Relaxed point defects in CuGe12Si16Sb3 (P1)

Each is one defect in a periodic cell, named by the atoms that it adds and removes. Nearby atoms may have rearranged, and its site needn't be the most stable one. Unless it was free, the lattice is the bulk crystal's, which may come from another functional.

One interstitial Si atom (Cu2Ge24Sb6Si33, charge -2), loosely relaxed in r2SCAN:
65
Lattice="3.4578 9.9092 -0.0042 1.1478 1.1819 10.3982 13.763 -0.0031 -0.0042" pbc="T T T"
Cu 16.645 9.619 0.011
Si 14.49 8.534 0.124
Sb 6.691 2.165 0.321
Sb 13.56 2.188 0.363
Si 11.159 3.128 0.5
Si 4.31 3.159 0.576
Si 4.278 5.393 1.22
Si 11.179 5.357 1.161
Si 9.018 6.28 1.314
Si 15.868 6.35 1.272
Si 9.126 8.613 1.691
Si 6.917 9.443 1.948
Si 16.077 8.609 2.007
Si 10.144 1.823 2.16
Si 3.291 1.892 2.304
Si 13.871 9.357 2.269
Si 7.946 2.685 2.539
Si 14.835 2.709 2.561
Si 7.905 5.005 2.922
Si 14.802 5.042 2.913
Ge 12.491 5.79 3.142
Ge 5.649 5.841 3.185
Ge 12.436 8.193 3.725
Ge 5.701 8.289 3.683
Si 10.151 9.021 3.801
Si 17.213 9.095 3.945
Si 6.764 1.471 4.181
Si 13.646 1.535 4.201
Ge 11.341 2.339 4.232
Ge 4.492 2.309 4.374
Si 4.459 4.681 4.92
Si 11.359 4.665 4.903
Ge 9.083 5.532 4.976
Ge 15.964 5.568 4.986
Si 9.097 7.882 5.573
Si 15.958 7.929 5.571
Si 6.88 8.685 5.744
Si 13.708 8.731 5.697
Si 10.18 1.16 5.941
Si 3.33 1.118 6.13
Ge 7.892 1.87 6.271
Ge 14.806 1.904 6.277
Ge 7.889 4.307 6.737
Ge 14.79 4.331 6.739
Si 12.548 5.22 6.879
Si 5.598 5.061 6.955
Ge 5.503 7.452 7.312
Ge 12.517 7.546 7.388
Si 10.235 8.291 7.567
Si 17.013 8.296 7.637
Ge 11.447 1.745 7.827
Ge 17.137 10.66 8.147
Ge 4.594 1.48 8.168
Ge 10.379 10.582 8.203
Ge 11.464 4.062 8.627
Ge 4.509 3.878 8.765
Ge 9.1 4.745 8.837
Ge 15.978 4.689 8.852
Ge 16.055 7.045 9.477
Ge 9.316 7.094 9.455
Sb 6.739 7.694 9.655
Sb 13.559 7.978 9.803
Sb 10.231 1.443 10.091
Sb 6.565 10.448 10.202
Cu 11.288 10.701 10.32

One interstitial Si atom (Cu2Ge24Sb6Si33, charge -4), loosely relaxed in r2SCAN:
65
Lattice="3.4578 9.9092 -0.0042 1.1478 1.1819 10.3982 13.763 -0.0031 -0.0042" pbc="T T T"
Sb 13.479 2.045 0.377
Sb 6.778 2.158 0.356
Si 4.34 3.162 0.537
Si 11.153 3.191 0.597
Si 11.223 5.474 1.135
Si 4.308 5.363 1.322
Si 9.046 6.357 1.295
Si 15.96 6.291 1.52
Si 9.075 8.68 1.699
Si 15.895 8.632 1.774
Si 6.86 9.471 1.924
Si 13.726 9.543 1.954
Si 3.289 1.923 2.266
Si 10.156 1.942 2.328
Si 14.809 2.695 2.521
Si 7.961 2.758 2.59
Si 14.764 5.009 2.993
Si 7.974 5.08 2.951
Ge 12.494 5.911 3.147
Ge 5.716 5.892 3.178
Ge 5.578 8.343 3.608
Ge 12.436 8.374 3.608
Si 10.13 9.105 3.782
Si 17.04 9.108 3.794
Si 6.746 1.549 4.191
Si 13.652 1.536 4.186
Ge 4.477 2.39 4.34
Ge 11.375 2.398 4.364
Si 11.35 4.748 4.913
Si 4.477 4.759 4.914
Ge 9.088 5.609 5.027
Ge 15.958 5.625 4.993
Si 9.039 7.979 5.541
Si 15.892 7.991 5.498
Si 6.802 8.745 5.652
Si 13.658 8.798 5.665
Si 3.337 1.169 6.069
Si 10.179 1.224 6.097
Ge 14.868 2.05 6.19
Ge 7.883 1.944 6.284
Ge 7.852 4.384 6.771
Ge 14.799 4.425 6.774
Si 12.507 5.208 6.888
Si 5.558 5.127 6.979
Ge 5.411 7.554 7.284
Ge 12.411 7.567 7.321
Si 10.161 8.377 7.565
Si 16.849 8.474 7.558
Ge 17.207 10.787 7.952
Ge 4.572 1.515 8.106
Ge 11.438 1.733 8.086
Ge 10.337 10.66 8.187
Ge 11.422 4.084 8.718
Ge 4.443 3.892 8.753
Ge 9.086 4.807 8.875
Ge 15.82 4.781 8.991
Sb 13.868 6.971 9.451
Ge 9.247 7.18 9.471
Ge 3.513 6.685 9.64
Si 15.775 8.771 9.622
Sb 6.661 7.739 9.66
Sb 13.668 10.446 10.083
Sb 6.557 10.512 10.145
Cu 17.744 10.652 10.206
Cu 11.194 10.82 10.321

One interstitial Si atom (Cu2Ge24Sb6Si33, charge +1, atomic moments summing to 0.3 μB), loosely relaxed in r2SCAN:
65
Lattice="3.4578 9.9092 -0.0042 1.1478 1.1819 10.3982 13.763 -0.0031 -0.0042" pbc="T T T"
Si 4.675 0.457 0.061
Sb 13.594 2.269 0.378
Sb 6.815 2.351 0.383
Si 4.297 3.07 0.549
Si 11.192 3.184 0.574
Si 4.317 5.371 1.183
Si 11.203 5.452 1.186
Si 9.019 6.354 1.25
Si 15.914 6.323 1.297
Si 15.995 8.647 1.75
Si 9.061 8.676 1.741
Si 6.798 9.45 2.043
Si 13.818 9.478 2.011
Si 3.249 1.915 2.328
Si 10.202 1.926 2.322
Si 14.809 2.744 2.61
Si 8.006 2.762 2.638
Si 7.933 5.097 2.931
Si 14.794 5.067 2.932
Ge 5.634 5.827 3.158
Ge 12.518 5.89 3.171
Ge 12.457 8.335 3.627
Ge 5.539 8.246 3.691
Si 10.17 9.123 3.793
Si 17.028 9.058 3.823
Si 6.753 1.55 4.212
Si 13.631 1.494 4.216
Ge 4.468 2.345 4.362
Ge 11.373 2.349 4.392
Si 4.447 4.695 4.901
Si 11.341 4.715 4.911
Ge 9.085 5.601 4.994
Ge 15.949 5.572 4.99
Si 9.052 7.962 5.533
Si 15.924 7.919 5.556
Si 6.811 8.707 5.686
Si 13.691 8.731 5.678
Si 3.271 1.125 6.035
Si 10.186 1.151 6.12
Ge 14.773 1.899 6.285
Ge 7.916 1.952 6.28
Ge 14.774 4.324 6.738
Ge 7.88 4.369 6.727
Si 5.588 5.095 6.919
Si 12.497 5.094 6.931
Ge 5.519 7.471 7.276
Ge 12.416 7.475 7.281
Si 10.175 8.338 7.572
Si 17.05 8.342 7.569
Ge 4.494 1.525 8.061
Ge 11.498 1.557 8.098
Ge 10.324 10.653 8.136
Ge 17.252 10.641 8.187
Ge 4.49 3.932 8.721
Ge 11.431 3.937 8.752
Ge 9.141 4.779 8.785
Ge 15.959 4.754 8.844
Ge 9.274 7.115 9.429
Ge 16.213 7.092 9.45
Sb 6.712 7.708 9.627
Sb 13.658 7.695 9.608
Sb 13.716 10.418 10.166
Sb 6.568 10.458 10.177
Cu 11.346 10.873 10.324
Cu 17.91 10.934 10.371

One interstitial Si atom (Cu2Ge24Sb6Si33, charge +3, atomic moments summing to 0.4 μB), loosely relaxed in r2SCAN:
65
Lattice="3.4578 9.9092 -0.0042 1.1478 1.1819 10.3982 13.763 -0.0031 -0.0042" pbc="T T T"
Cu 11.143 0.802 0.094
Sb 6.797 2.214 0.377
Sb 13.724 2.395 0.413
Si 4.403 3.138 0.57
Si 11.239 3.18 0.576
Si 4.433 5.401 1.194
Si 11.278 5.455 1.19
Si 9.077 6.324 1.293
Si 16.019 6.29 1.259
Si 9.143 8.638 1.736
Si 16.001 8.611 1.787
Si 13.787 9.438 1.984
Si 6.968 9.461 2.03
Si 3.408 1.9 2.322
Si 10.24 1.906 2.337
Si 8.017 2.717 2.589
Si 1.214 2.727 2.66
Si 8.009 5.035 2.938
Si 14.884 5.077 2.941
Ge 5.736 5.849 3.177
Ge 12.6 5.844 3.175
Ge 5.67 8.282 3.646
Ge 12.5 8.272 3.654
Si 10.205 9.049 3.801
Si 17.162 9.064 3.813
Si 6.846 1.476 4.209
Si 13.719 1.494 4.233
Ge 4.589 2.323 4.387
Ge 11.452 2.322 4.384
Si 4.556 4.679 4.913
Si 11.415 4.674 4.906
Ge 2.298 5.55 5.008
Ge 9.152 5.541 4.999
Si 9.141 7.885 5.547
Si 15.997 7.91 5.524
Si 6.912 8.693 5.677
Si 13.764 8.687 5.676
Si 3.409 1.108 6.103
Si 10.232 1.104 6.071
Ge 1.155 1.901 6.29
Ge 7.959 1.868 6.296
Ge 7.987 4.288 6.742
Ge 14.847 4.313 6.743
Si 5.712 5.058 6.929
Si 12.569 5.066 6.924
Ge 5.635 7.436 7.275
Ge 12.475 7.439 7.271
Si 10.245 8.315 7.566
Si 17.151 8.257 7.561
Ge 4.688 1.537 8.078
Ge 11.447 1.509 8.11
Ge 17.217 10.595 8.066
Ge 10.435 10.604 8.2
Ge 11.45 3.937 8.733
Ge 4.653 3.897 8.751
Ge 2.365 4.718 8.794
Ge 9.137 4.735 8.861
Ge 9.397 7.084 9.448
Ge 16.252 7.056 9.444
Sb 6.83 7.678 9.615
Sb 13.707 7.688 9.598
Sb 6.848 10.421 10.16
Sb 13.488 10.399 10.167
Si 18.015 10.962 10.326
Cu 11.093 10.895 10.37

One interstitial Si atom (Cu2Ge24Sb6Si33, charge -1, atomic moments summing to 0.5 μB), loosely relaxed in r2SCAN:
65
Lattice="3.4578 9.9092 -0.0042 1.1478 1.1819 10.3982 13.763 -0.0031 -0.0042" pbc="T T T"
Cu 16.666 9.617 0.006
Si 14.539 8.532 0.105
Sb 6.693 2.196 0.336
Sb 13.567 2.183 0.368
Si 11.165 3.125 0.493
Si 4.312 3.159 0.585
Si 4.303 5.392 1.231
Si 11.171 5.363 1.161
Si 9.009 6.284 1.312
Si 15.899 6.339 1.307
Si 9.1 8.612 1.711
Si 16.087 8.616 2.007
Si 6.897 9.441 1.962
Si 10.161 1.844 2.199
Si 13.884 9.379 2.232
Si 3.296 1.89 2.309
Si 7.953 2.688 2.545
Si 14.843 2.711 2.565
Si 7.911 5.008 2.934
Si 14.805 5.04 2.93
Ge 12.501 5.813 3.135
Ge 5.659 5.841 3.198
Ge 12.438 8.223 3.69
Ge 5.691 8.283 3.694
Si 10.148 9.028 3.8
Si 17.209 9.093 3.955
Si 6.759 1.473 4.176
Si 13.663 1.534 4.209
Ge 11.371 2.353 4.243
Ge 4.493 2.314 4.378
Si 4.464 4.681 4.929
Si 11.362 4.684 4.901
Ge 9.081 5.537 4.989
Ge 15.969 5.567 4.998
Si 9.093 7.886 5.573
Si 15.953 7.926 5.574
Si 6.879 8.689 5.745
Si 13.707 8.732 5.676
Si 10.176 1.165 5.924
Si 3.334 1.121 6.131
Ge 7.893 1.878 6.256
Ge 14.819 1.915 6.285
Ge 7.886 4.306 6.745
Ge 14.8 4.335 6.754
Si 12.55 5.198 6.885
Si 5.598 5.059 6.965
Ge 5.511 7.449 7.313
Ge 12.503 7.534 7.364
Si 10.227 8.293 7.573
Si 17.025 8.305 7.632
Ge 11.464 1.743 7.806
Ge 17.152 10.665 8.144
Ge 4.584 1.484 8.174
Ge 10.366 10.591 8.167
Ge 11.451 4.051 8.636
Ge 4.512 3.881 8.779
Ge 9.099 4.742 8.841
Ge 15.98 4.701 8.871
Ge 9.306 7.091 9.457
Ge 16.097 7.069 9.501
Sb 6.737 7.696 9.656
Sb 13.582 7.904 9.769
Sb 10.128 1.206 9.955
Sb 6.573 10.44 10.205
Cu 11.123 10.8 10.328

One interstitial Si atom (Cu2Ge24Sb6Si33, charge -3, atomic moments summing to 0.4 μB), loosely relaxed in r2SCAN:
65
Lattice="3.4578 9.9092 -0.0042 1.1478 1.1819 10.3982 13.763 -0.0031 -0.0042" pbc="T T T"
Sb 6.762 2.145 0.346
Sb 13.488 2.095 0.376
Si 4.345 3.165 0.507
Si 11.145 3.194 0.606
Si 11.201 5.481 1.14
Si 4.255 5.419 1.162
Si 9.018 6.361 1.296
Si 15.837 6.434 1.298
Si 9.065 8.679 1.716
Si 15.918 8.708 1.881
Si 6.86 9.492 1.932
Si 13.726 9.567 2
Si 3.294 1.947 2.261
Si 10.146 1.965 2.353
Si 14.818 2.737 2.521
Si 7.934 2.76 2.583
Si 7.911 5.086 2.929
Si 14.766 5.083 2.889
Ge 5.635 5.893 3.122
Ge 12.483 5.922 3.141
Ge 5.578 8.345 3.607
Ge 12.453 8.373 3.634
Si 10.144 9.099 3.787
Si 17.059 9.136 3.899
Si 6.742 1.542 4.196
Si 13.65 1.574 4.197
Ge 4.472 2.389 4.343
Ge 11.366 2.405 4.387
Si 4.471 4.756 4.899
Si 11.33 4.757 4.9
Ge 9.059 5.603 4.998
Ge 15.951 5.628 4.957
Si 9.075 7.964 5.538
Si 15.913 7.967 5.611
Si 6.857 8.749 5.621
Si 13.677 8.785 5.696
Si 3.326 1.163 6.067
Si 10.186 1.21 6.119
Ge 14.833 1.996 6.229
Ge 7.887 1.928 6.284
Ge 14.757 4.4 6.701
Ge 7.867 4.364 6.756
Si 12.484 5.194 6.882
Si 5.576 5.102 6.958
Ge 5.501 7.528 7.223
Ge 12.431 7.547 7.339
Si 10.182 8.362 7.569
Si 16.958 8.356 7.692
Ge 4.578 1.497 8.093
Ge 11.425 1.687 8.131
Ge 17.196 10.716 8.052
Ge 10.342 10.646 8.186
Ge 4.424 3.871 8.723
Ge 11.426 4.054 8.727
Ge 9.089 4.777 8.866
Ge 15.768 4.787 8.91
Ge 3.597 6.595 9.434
Sb 13.869 6.997 9.485
Ge 9.28 7.148 9.459
Sb 6.726 7.76 9.603
Si 15.784 8.817 9.837
Sb 6.584 10.508 10.147
Sb 13.633 10.446 10.15
Cu 17.79 10.7 10.303
Cu 11.166 10.809 10.33

One interstitial Sb atom (Cu2Ge24Sb7Si32, charge +1), relaxed in r2SCAN:
65
Lattice="3.4578 9.9092 -0.0042 1.1478 1.1819 10.3982 13.763 -0.0031 -0.0042" pbc="T T T"
Sb 12.954 0.772 0.162
Sb 6.754 2.286 0.388
Si 4.351 3.194 0.588
Si 11.186 3.156 0.575
Sb 13.728 3.709 0.662
Si 4.41 5.455 1.176
Si 11.168 5.503 1.188
Si 15.989 6.334 1.278
Si 9.017 6.447 1.312
Si 9.035 8.756 1.708
Si 15.898 8.671 1.85
Si 6.829 9.532 1.951
Si 13.725 9.56 1.984
Si 3.316 1.961 2.321
Si 10.168 1.994 2.341
Si 7.956 2.819 2.614
Si 14.934 2.852 2.736
Si 7.941 5.139 2.942
Si 14.856 5.217 3.058
Ge 5.67 5.93 3.189
Ge 12.528 5.965 3.176
Ge 5.614 8.369 3.646
Ge 12.438 8.395 3.641
Si 10.125 9.154 3.785
Si 17.112 9.16 3.816
Si 6.764 1.579 4.218
Si 13.64 1.59 4.235
Ge 4.503 2.405 4.387
Ge 11.364 2.43 4.397
Si 4.491 4.768 4.933
Si 11.367 4.79 4.921
Ge 9.09 5.634 5.005
Ge 16.033 5.728 5.08
Si 9.101 7.986 5.551
Si 15.979 8.079 5.57
Si 6.871 8.777 5.675
Si 13.715 8.804 5.676
Si 3.352 1.196 6.124
Si 10.157 1.214 6.102
Ge 7.866 1.942 6.318
Ge 14.869 2.034 6.267
Ge 14.795 4.447 6.749
Ge 7.929 4.369 6.753
Si 5.656 5.119 6.947
Si 12.502 5.174 6.956
Ge 5.648 7.5 7.304
Ge 12.458 7.557 7.293
Si 10.214 8.389 7.578
Si 17.218 8.472 7.58
Ge 13.674 0.929 8.065
Ge 11.372 1.632 8.12
Ge 4.554 1.55 8.167
Ge 10.338 10.681 8.241
Ge 4.605 3.935 8.771
Ge 11.418 3.991 8.763
Ge 2.34 4.796 8.781
Ge 9.116 4.789 8.862
Ge 9.426 7.1 9.448
Ge 16.249 7.198 9.369
Sb 6.907 7.701 9.627
Sb 13.668 7.819 9.636
Cu 3.971 9.273 9.978
Sb 6.521 10.45 10.161
Sb 13.536 10.552 10.182
Cu 11.123 10.96 10.372

One interstitial Sb atom (Cu2Ge24Sb7Si32, charge +3), loosely relaxed in r2SCAN:
65
Lattice="3.4578 9.9092 -0.0042 1.1478 1.1819 10.3982 13.763 -0.0031 -0.0042" pbc="T T T"
Sb 6.642 2.199 0.246
Sb 13.533 2.51 0.306
Si 4.24 3.124 0.419
Ge 17.18 9.827 0.366
Si 11.043 3.173 0.451
Si 4.262 5.383 1.069
Si 11.141 5.431 1.081
Si 15.842 6.267 1.141
Si 8.955 6.309 1.191
Si 9.101 8.609 1.645
Si 15.78 8.532 1.756
Si 13.635 9.464 1.844
Si 6.922 9.419 1.916
Si 3.271 1.914 2.19
Si 10.096 1.9 2.198
Cu 1.307 0.42 2.425
Si 7.878 2.7 2.457
Si 14.811 2.816 2.556
Si 7.872 5.016 2.816
Si 14.731 5.138 2.87
Ge 5.59 5.786 3.039
Ge 12.446 5.879 3.069
Ge 5.538 8.2 3.56
Ge 12.408 8.304 3.552
Si 10.117 9.05 3.719
Si 16.97 9.023 3.75
Si 6.733 1.473 4.097
Si 13.529 1.513 4.074
Ge 4.469 2.319 4.235
Ge 11.273 2.338 4.258
Si 4.403 4.667 4.796
Si 11.262 4.694 4.791
Ge 8.997 5.546 4.879
Ge 15.936 5.587 4.899
Si 9.012 7.888 5.438
Si 15.866 7.919 5.51
Si 6.783 8.683 5.567
Si 13.636 8.695 5.598
Si 3.26 1.107 5.918
Si 10.134 1.107 5.995
Ge 14.8 1.975 6.037
Ge 7.858 1.872 6.185
Ge 7.843 4.289 6.626
Ge 14.686 4.352 6.571
Si 5.565 5.041 6.805
Si 12.402 5.068 6.815
Ge 5.513 7.412 7.153
Ge 12.33 7.44 7.176
Si 17.042 8.211 7.505
Si 10.098 8.312 7.466
Ge 4.564 1.551 7.861
Ge 11.27 1.567 8.068
Ge 10.305 10.615 8.072
Sb 17.218 10.688 8.153
Ge 4.469 3.896 8.611
Ge 11.307 3.938 8.638
Ge 15.938 4.723 8.626
Ge 9.005 4.72 8.739
Ge 16.085 7.045 9.341
Ge 9.268 7.061 9.346
Sb 6.697 7.617 9.487
Sb 13.549 7.713 9.502
Sb 6.936 10.336 9.99
Sb 13.404 10.442 10.076
Cu 10.986 10.866 10.244

One interstitial Sb atom (Cu2Ge24Sb7Si32, charge -1), loosely relaxed in r2SCAN:
65
Lattice="3.4578 9.9092 -0.0042 1.1478 1.1819 10.3982 13.763 -0.0031 -0.0042" pbc="T T T"
Sb 6.792 2.191 0.379
Sb 13.634 2.222 0.418
Si 4.413 3.138 0.619
Si 11.274 3.264 0.684
Si 11.259 5.578 0.966
Si 4.305 5.424 1.168
Si 9.045 6.365 1.23
Si 15.878 6.29 1.361
Si 16.053 8.612 1.749
Si 9.114 8.679 1.706
Si 13.934 9.605 1.814
Si 6.925 9.462 1.984
Si 3.31 1.913 2.339
Si 10.251 1.97 2.322
Si 8.014 2.721 2.593
Si 14.835 2.694 2.644
Si 7.89 5.043 2.814
Ge 12.58 6.277 2.785
Si 14.705 5.033 3.035
Ge 5.649 5.826 3.123
Ge 12.578 8.636 3.467
Ge 5.629 8.25 3.612
Si 17.116 8.917 3.82
Si 10.175 9.094 3.778
Si 13.765 1.305 4.226
Si 6.776 1.518 4.201
Ge 11.386 1.768 4.395
Ge 4.503 2.343 4.406
Si 11.09 5.977 4.607
Si 4.489 4.702 4.925
Ge 8.797 5.723 4.904
Sb 12.428 3.962 5.137
Ge 15.959 5.528 5.067
Si 8.928 8.049 5.517
Si 15.951 7.873 5.592
Si 13.67 8.597 5.621
Si 6.742 8.796 5.682
Si 10.157 0.954 6.229
Si 3.325 1.173 6.163
Ge 7.93 1.861 6.286
Ge 14.816 1.88 6.345
Ge 12.011 7.125 6.54
Ge 7.976 4.3 6.728
Ge 14.994 4.292 6.96
Si 5.676 5.073 6.956
Ge 5.541 7.462 7.294
Si 12.772 5.05 7.443
Si 10.133 8.307 7.491
Si 17.063 8.293 7.626
Ge 4.666 1.496 8.152
Ge 11.495 1.49 8.163
Ge 10.425 10.584 8.209
Ge 17.261 10.609 8.232
Ge 4.675 3.883 8.813
Ge 9.148 4.737 8.861
Ge 11.431 3.843 8.96
Ge 2.421 4.724 9.013
Sb 13.606 7.65 9.261
Ge 9.313 7.107 9.409
Ge 16.173 7.095 9.525
Sb 6.755 7.752 9.628
Sb 13.645 10.339 10.138
Sb 6.713 10.497 10.188
Cu 11.236 10.846 10.355
Cu 18.046 10.875 10.382

One interstitial Sb atom (Cu2Ge24Sb7Si32, charge -3), loosely relaxed in r2SCAN:
65
Lattice="3.4578 9.9092 -0.0042 1.1478 1.1819 10.3982 13.763 -0.0031 -0.0042" pbc="T T T"
Sb 6.726 2.214 0.364
Sb 13.509 2.174 0.405
Si 4.327 3.216 0.558
Si 11.116 3.17 0.64
Si 11.128 5.454 1.181
Si 4.358 5.435 1.29
Si 8.976 6.363 1.303
Si 15.939 6.38 1.321
Si 9.071 8.672 1.743
Si 15.999 8.677 1.853
Si 6.887 9.499 1.953
Si 13.785 9.543 1.979
Si 3.306 1.954 2.293
Si 10.171 1.927 2.396
Si 7.96 2.748 2.594
Si 14.835 2.746 2.566
Si 14.812 5.083 2.909
Si 7.937 5.075 2.959
Ge 12.521 5.921 3.111
Ge 5.706 5.898 3.224
Ge 5.606 8.358 3.629
Ge 12.503 8.371 3.61
Si 10.195 9.095 3.785
Si 17.081 9.117 3.887
Si 6.761 1.535 4.199
Si 13.668 1.553 4.222
Ge 4.49 2.385 4.37
Ge 11.394 2.395 4.402
Si 4.488 4.746 4.941
Si 11.367 4.741 4.87
Ge 9.104 5.594 4.996
Ge 15.964 5.61 4.989
Si 9.098 7.96 5.512
Si 15.948 7.957 5.612
Si 6.906 8.768 5.618
Si 13.715 8.793 5.692
Si 3.331 1.171 6.089
Si 10.22 1.21 6.133
Ge 7.924 1.929 6.272
Ge 14.818 1.944 6.283
Ge 14.766 4.364 6.725
Ge 7.893 4.362 6.754
Si 12.489 5.2 6.847
Si 5.611 5.117 6.979
Ge 5.56 7.543 7.187
Ge 12.367 7.558 7.241
Si 10.151 8.358 7.553
Si 17.033 8.321 7.662
Ge 4.606 1.53 8.097
Ge 11.461 1.703 8.141
Ge 10.349 10.645 8.142
Ge 17.221 10.669 8.161
Ge 11.443 4.072 8.711
Ge 4.472 3.901 8.756
Ge 9.104 4.784 8.863
Ge 15.844 4.764 8.895
Ge 3.549 6.647 9.416
Sb 13.587 6.803 9.405
Ge 9.252 7.153 9.454
Sb 6.697 7.752 9.629
Sb 15.344 8.772 9.958
Sb 6.663 10.497 10.151
Sb 13.474 10.851 10.221
Cu 10.995 10.858 10.324
Cu 17.943 10.816 10.371

One interstitial Sb atom (Cu2Ge24Sb7Si32, charge +4, atomic moments summing to 0.4 μB), loosely relaxed in r2SCAN:
65
Lattice="3.4578 9.9092 -0.0042 1.1478 1.1819 10.3982 13.763 -0.0031 -0.0042" pbc="T T T"
Ge 17.019 9.765 0.073
Sb 6.655 2.204 0.253
Sb 13.536 2.457 0.304
Si 4.26 3.133 0.428
Si 11.05 3.16 0.462
Si 4.272 5.39 1.078
Si 11.149 5.424 1.08
Si 8.959 6.299 1.19
Si 15.861 6.28 1.153
Si 9.109 8.602 1.645
Si 15.83 8.566 1.754
Si 6.935 9.435 1.937
Si 13.662 9.477 1.856
Si 3.284 1.92 2.201
Si 10.095 1.905 2.212
Cu 1.27 0.41 2.363
Si 7.878 2.705 2.465
Si 14.818 2.799 2.546
Si 7.879 5.018 2.824
Si 14.73 5.132 2.862
Ge 5.599 5.796 3.044
Ge 12.446 5.872 3.07
Ge 12.417 8.298 3.543
Ge 5.546 8.211 3.569
Si 10.125 9.048 3.717
Si 16.991 9.029 3.769
Si 6.733 1.472 4.096
Si 13.535 1.515 4.095
Ge 4.477 2.324 4.256
Ge 11.273 2.342 4.268
Si 4.416 4.674 4.802
Si 11.267 4.695 4.799
Ge 9.002 5.545 4.885
Ge 15.936 5.562 4.899
Si 9.025 7.885 5.439
Si 15.846 7.897 5.486
Si 6.797 8.69 5.574
Si 13.627 8.695 5.593
Si 3.291 1.106 5.948
Si 10.117 1.109 5.986
Ge 14.845 1.997 6.037
Ge 7.843 1.873 6.184
Ge 7.854 4.286 6.63
Ge 14.684 4.366 6.609
Si 5.581 5.043 6.811
Si 12.399 5.074 6.826
Ge 5.531 7.413 7.158
Ge 12.326 7.445 7.174
Si 17.034 8.143 7.485
Si 10.099 8.318 7.469
Ge 4.583 1.566 7.9
Sb 17.115 10.649 8.017
Ge 11.196 1.59 8.078
Ge 10.318 10.611 8.087
Ge 4.488 3.91 8.625
Ge 11.304 3.958 8.651
Ge 8.997 4.735 8.746
Ge 15.954 4.709 8.657
Ge 9.265 7.074 9.349
Ge 16.075 7.036 9.366
Sb 6.697 7.644 9.505
Sb 13.544 7.713 9.497
Sb 6.906 10.372 10.025
Sb 13.403 10.433 10.11
Cu 10.985 10.875 10.259

One interstitial Sb atom (Cu2Ge24Sb7Si32, charge -2, atomic moments summing to 0.5 μB), loosely relaxed in r2SCAN:
65
Lattice="3.4578 9.9092 -0.0042 1.1478 1.1819 10.3982 13.763 -0.0031 -0.0042" pbc="T T T"
Sb 6.73 2.204 0.365
Sb 13.517 2.182 0.406
Si 4.326 3.192 0.539
Si 11.13 3.186 0.648
Si 4.354 5.424 1.218
Si 11.145 5.468 1.207
Si 8.986 6.364 1.314
Si 15.947 6.383 1.351
Si 9.065 8.67 1.761
Si 15.972 8.703 1.827
Si 6.88 9.498 1.953
Si 13.76 9.561 1.995
Si 3.305 1.951 2.29
Si 10.162 1.946 2.397
Si 7.945 2.75 2.598
Si 14.835 2.741 2.564
Si 14.798 5.077 2.921
Si 7.918 5.074 2.951
Ge 12.515 5.923 3.144
Ge 5.667 5.891 3.189
Ge 5.58 8.349 3.61
Ge 12.494 8.371 3.631
Si 10.186 9.096 3.801
Si 17.059 9.116 3.876
Si 6.757 1.535 4.21
Si 13.655 1.552 4.212
Ge 4.486 2.38 4.368
Ge 11.384 2.397 4.409
Si 4.474 4.742 4.929
Si 11.353 4.742 4.891
Ge 9.085 5.59 4.999
Ge 15.955 5.608 4.994
Si 9.09 7.951 5.523
Si 15.943 7.956 5.606
Si 6.884 8.755 5.604
Si 13.713 8.792 5.706
Si 3.325 1.162 6.085
Si 10.214 1.211 6.144
Ge 7.917 1.926 6.283
Ge 14.823 1.959 6.255
Ge 14.758 4.369 6.731
Ge 7.893 4.354 6.76
Si 12.484 5.198 6.869
Si 5.606 5.095 6.969
Ge 5.6 7.511 7.206
Ge 12.387 7.558 7.273
Si 17.105 8.344 7.611
Si 10.162 8.359 7.559
Ge 4.599 1.516 8.091
Ge 10.342 10.645 8.15
Ge 17.246 10.708 8.139
Ge 11.458 1.705 8.155
Ge 4.459 3.883 8.743
Ge 11.44 4.071 8.734
Ge 9.101 4.779 8.869
Ge 15.846 4.768 8.9
Ge 3.576 6.653 9.429
Sb 13.624 6.815 9.445
Ge 9.287 7.146 9.461
Sb 6.743 7.766 9.619
Sb 15.433 8.824 9.843
Sb 6.659 10.502 10.149
Sb 13.455 10.787 10.227
Cu 10.976 10.858 10.337
Cu 17.949 10.832 10.356

Cu in place of one Ge atom (Cu3Ge23Sb6Si32, charge +1), loosely relaxed in r2SCAN:
64
Lattice="3.4578 9.9092 -0.0042 1.1478 1.1819 10.3982 13.763 -0.0031 -0.0042" pbc="T T T"
Sb 13.59 2.248 0.386
Sb 6.676 2.319 0.398
Si 11.188 3.166 0.545
Si 4.291 3.251 0.636
Si 11.214 5.438 1.151
Si 4.335 5.516 1.22
Si 9.037 6.36 1.224
Si 15.886 6.361 1.293
Si 9.039 8.689 1.665
Si 15.911 8.682 1.696
Si 13.677 9.483 1.882
Si 6.863 9.514 1.994
Si 10.183 1.917 2.286
Si 3.307 1.956 2.372
Si 14.839 2.735 2.602
Si 7.98 2.757 2.594
Si 7.926 5.089 2.923
Si 14.811 5.058 2.933
Ge 12.523 5.858 3.149
Ge 5.658 5.911 3.206
Ge 12.456 8.308 3.585
Ge 5.582 8.351 3.679
Si 10.158 9.061 3.726
Si 17.018 9.075 3.78
Si 6.761 1.496 4.222
Si 13.698 1.489 4.239
Ge 4.505 2.343 4.448
Ge 11.401 2.305 4.369
Si 4.482 4.713 4.945
Si 11.355 4.663 4.893
Ge 9.09 5.526 4.984
Ge 15.965 5.554 5
Si 9.069 7.882 5.52
Si 15.959 7.905 5.534
Si 13.717 8.679 5.631
Si 6.86 8.733 5.725
Si 10.201 1.093 6.096
Si 3.457 1.139 6.277
Ge 7.92 1.833 6.299
Ge 1.109 1.851 6.348
Ge 7.872 4.268 6.763
Ge 14.816 4.274 6.751
Si 12.527 5.007 6.913
Si 5.609 5.096 6.986
Ge 12.457 7.371 7.217
Ge 5.55 7.479 7.311
Si 10.282 8.317 7.495
Si 17.062 8.335 7.568
Cu 10.304 10.496 7.989
Ge 11.461 1.507 8.093
Ge 17.233 10.625 8.221
Ge 4.804 1.598 8.365
Ge 11.406 3.896 8.736
Ge 4.502 3.983 8.832
Ge 9.106 4.745 8.83
Ge 15.953 4.761 8.875
Ge 9.31 7.113 9.394
Ge 16.183 7.115 9.45
Sb 13.625 7.728 9.571
Sb 6.768 7.795 9.639
Sb 13.387 10.469 10.041
Sb 6.643 10.531 10.226
Cu 10.891 11.022 10.216
Cu 17.984 10.911 10.365
